Relaxed surfaces of TeO2 (P212121)

Miller indices refer to the conventional cell with roughly a = 4.7 Å, b = 4.9 Å, c = 7.6 Å. A slab's termination, or an adsorbate's site, needn't be the most stable one. Unless it was free, the lattice is the bulk crystal's, which may come from another functional.

A (011) slab (24 O and 12 Te atoms), relaxed in r2SCAN+rVV10:
36
Lattice="4.6767 0 0 0 9.0643 0 0 0 25.3563" pbc="T T F"
O 2.585 0.426 7.197
Te 3.428 7.747 7.345
O 4.179 5.672 7.44
O 2.853 3.132 7.691
Te 1.449 1.917 8.017
O 2.047 7.01 8.377
Te 3.66 4.619 8.898
O 4.448 8.422 8.86
O 0.438 3.436 9.147
O 1.863 1.253 9.741
O 0.344 5.858 10.123
Te 1.013 7.591 10.112
Te 3.341 1.595 11.244
O 2.819 3.401 11.35
O 4.152 8.028 11.477
O 2.397 6.008 11.952
Te 1.241 4.533 12.203
O 2.073 0.737 12.339
O 4.412 2.044 13.018
Te 3.579 7.313 13.154
O 0.059 5.838 13.405
O 1.814 3.818 13.88
O 0.481 8.445 14.006
Te 1.002 1.187 14.113
Te 3.351 4.255 15.244
O 2.683 5.988 15.233
O 4.201 1.529 15.616
O 2.776 8.409 16.209
O 2.11 3.424 16.497
Te 1.321 7.227 16.459
O 4.385 4.835 16.979
Te 3.787 0.864 17.339
O 0.514 8.714 17.665
O 1.84 6.173 17.916
Te 1.09 4.099 18.012
O 0.247 2.356 18.16

A (101) slab (24 O and 12 Te atoms), relaxed in r2SCAN+rVV10:
36
Lattice="4.8848 0 0 0 8.9539 0 0 0 25.0554" pbc="T T F"
O 0.827 7.733 7.187
Te 0.04 0.56 7.275
O 4.172 2.61 7.379
O 0.819 4.988 7.647
Te 2.098 6.335 7.946
O 1.401 1.267 8.354
O 3.768 8.875 8.705
Te 4.693 3.648 8.854
O 3.35 4.955 9.054
O 1.71 6.954 9.691
Te 2.578 0.742 10.018
O 3.153 2.508 9.972
Te 0.128 6.689 11.109
O 4.221 0.393 11.28
O 0.626 4.883 11.302
O 1.19 2.293 11.87
Te 2.302 3.814 12.065
O 1.327 7.555 12.274
O 3.769 6.28 12.782
Te 4.744 1.068 12.991
O 3.632 2.589 13.185
O 1.779 4.488 13.775
O 3.069 8.952 13.754
Te 2.571 7.147 13.946
Te 0.135 4.139 15.037
O 0.711 2.374 15.083
O 4.153 6.881 15.364
O 0.908 8.88 16.001
Te 2.251 1.233 16.201
O 1.325 4.96 16.35
O 3.843 3.614 16.702
Te 4.54 7.501 17.109
O 3.261 8.847 17.408
O 1.73 2.271 17.676
Te 2.483 4.321 17.78
O 3.27 6.102 17.868

A (102) slab (32 O and 16 Te atoms), relaxed in r2SCAN+rVV10:
48
Lattice="4.8848 0 0 0 12.0743 0 0 0 27.4284" pbc="T T F"
O 1.047 3.406 7.395
Te 1.392 1.55 7.712
O 4.591 0.914 7.924
Te 0.141 5.073 8.136
O 4.31 6.802 9.004
O 3.97 3.915 9.262
O 1.585 5.312 9.296
O 1.793 1.64 9.589
O 1.263 8.567 9.998
O 0.737 11.196 10.34
Te 0.194 0.869 10.733
Te 2.714 4.172 10.727
Te 0.052 7.149 10.767
Te 2.337 9.924 10.755
O 3.209 5.86 11.339
O 3.747 8.469 11.391
O 4.303 3.42 11.802
O 1.321 1.3 12.201
O 3.763 11.948 12.187
O 1.815 9.913 12.559
O 1.309 4.9 13.044
O 0.697 7.513 13.474
Te 2.605 0.36 13.578
Te 4.83 3.383 13.639
Te 2.387 6.271 13.789
Te 0.162 9.294 13.85
O 3.139 2.141 13.955
O 3.752 4.754 14.384
O 4.257 11.815 14.869
O 3.764 8.354 15.227
O 1.321 9.78 15.242
O 1.861 6.234 15.626
O 1.305 1.185 16.038
O 0.767 3.794 16.09
Te 2.495 2.505 16.662
Te 0.271 5.482 16.702
Te 2.637 8.785 16.695
Te 4.779 11.805 16.673
O 3.179 10.532 17.089
O 3.706 1.087 17.431
O 4.235 8.014 17.839
O 4.028 4.342 18.132
O 1.528 5.739 18.167
O 1.868 2.852 18.425
Te 2.583 4.581 19.292
O 2.148 8.74 19.505
Te 3.834 8.104 19.717
O 3.49 6.248 20.033

A (010) slab (24 O and 12 Te atoms), relaxed in r2SCAN+rVV10:
36
Lattice="4.6767 0 0 0 7.6355 0 0 0 28.6705" pbc="T T F"
Te 3.363 4.671 7.349
O 1.828 3.634 7.491
O 2.791 6.29 8.039
O 0.416 1.304 8.357
O 4.249 4.087 8.938
Te 0.988 2.725 9.323
Te 1.242 6.83 9.544
O 2.424 0.538 10.125
O 1.884 5.344 10.554
O 4.27 2.383 10.826
O 0.083 7.185 11.242
Te 3.614 0.935 11.838
Te 3.33 4.781 11.948
O 2.123 3.404 12.429
O 2.777 6.218 13.045
O 0.488 1.37 13.194
O 4.471 4.209 13.699
Te 1.047 2.898 14.179
Te 1.291 6.715 14.491
O 2.544 0.391 14.972
O 1.85 5.188 15.477
O 4.239 2.4 15.626
O 0.215 7.222 16.242
Te 3.685 0.963 16.723
Te 3.401 4.752 16.832
O 2.256 3.367 17.429
O 2.745 6.201 17.844
O 0.454 1.527 18.116
O 4.591 4.356 18.546
Te 1.096 3.012 19.126
Te 1.35 6.543 19.347
O 2.766 0.269 19.732
O 1.923 5.122 20.314
O 4.224 2.472 20.631
O 0.51 7.452 21.18
Te 3.652 0.853 21.322
